Relaxed structures: Fm-3m Co2MnGe(110) on Fm-3m Ir(110)

1 cell of Co2MnGe(110) on 2 of Ir(110), with [1-10] along [001]; the film is strained by −4.4% and −4.4% in the plane and +4.8% along its normal. The learned potential PET-MAD placed the film on the substrate, for up to three pairs of terminations. DFT then relaxed up to 6 Å on each side of the interface, with the rest of the substrate held and the rest of the film rigid, and the same atoms of each slab alone.

The interface (12 Co, 6 Ge, 18 Ir and 6 Mn atoms), relaxed in r2SCAN+rVV10:
42
Lattice="0 3.8326 0 -5.4201 0 0 0 0 38.4" pbc="T T F"
Ir -5.415 3.831 7.574
Ir -2.705 3.831 7.574
Ir -4.061 1.916 8.773
Ir -1.351 1.916 8.773
Ir -5.418 3.832 10.171
Ir -2.708 3.832 10.171
Ir -4.065 1.916 11.551
Ir -1.355 1.916 11.551
Ir -2.71 0 12.871
Ir 0 0 12.871
Ir -4.065 1.916 14.241
Ir -1.355 1.916 14.243
Ir -2.71 3.832 15.595
Ir -0.001 3.832 15.595
Ir -1.355 1.916 16.945
Ir -4.065 1.916 16.959
Ir -5.414 3.832 18.245
Ir -2.717 3.832 18.245
Co -5.406 1.912 20.206
Co -2.727 1.912 20.206
Mn -4.066 3.828 20.346
Ge -1.356 3.828 20.372
Ge -4.066 1.911 22.294
Mn -1.356 1.911 22.291
Co -5.409 3.828 22.373
Co -2.724 3.828 22.373
Co -2.708 1.911 24.384
Co -0.005 1.911 24.384
Mn -4.066 3.827 24.416
Ge -1.356 3.827 24.416
Ge -4.066 1.911 26.459
Mn -1.356 1.911 26.459
Co -2.711 3.827 26.459
Co -0.001 3.827 26.459
Co -2.711 1.911 28.56
Co -0.001 1.911 28.56
Mn -4.066 3.827 28.56
Ge -1.356 3.827 28.56
Ge -4.066 1.911 30.661
Mn -1.356 1.911 30.661
Co -2.711 3.827 30.661
Co -0.001 3.827 30.661

The strained slab of Fm-3m Co2MnGe(110) alone (12 Co, 6 Ge and 6 Mn atoms), relaxed in r2SCAN+rVV10:
24
Lattice="0 3.8326 0 -5.4201 0 0 0 0 24" pbc="T T F"
Mn -4.069 3.818 6.762
Ge -1.359 3.818 6.801
Co -2.656 1.902 6.955
Co -0.062 1.902 6.955
Ge -4.069 1.902 8.919
Co -5.418 3.818 8.931
Co -2.72 3.818 8.931
Mn -1.359 1.902 8.959
Co -2.709 1.902 10.998
Co -0.009 1.902 10.998
Mn -4.069 3.818 10.992
Ge -1.359 3.818 10.984
Ge -4.069 1.902 13.051
Mn -1.359 1.902 13.051
Co -2.714 3.818 13.051
Co -0.004 3.818 13.051
Co -2.714 1.902 15.152
Co -0.004 1.902 15.152
Mn -4.069 3.818 15.152
Ge -1.359 3.818 15.152
Ge -4.069 1.902 17.253
Mn -1.359 1.902 17.253
Co -2.714 3.818 17.253
Co -0.004 3.818 17.253
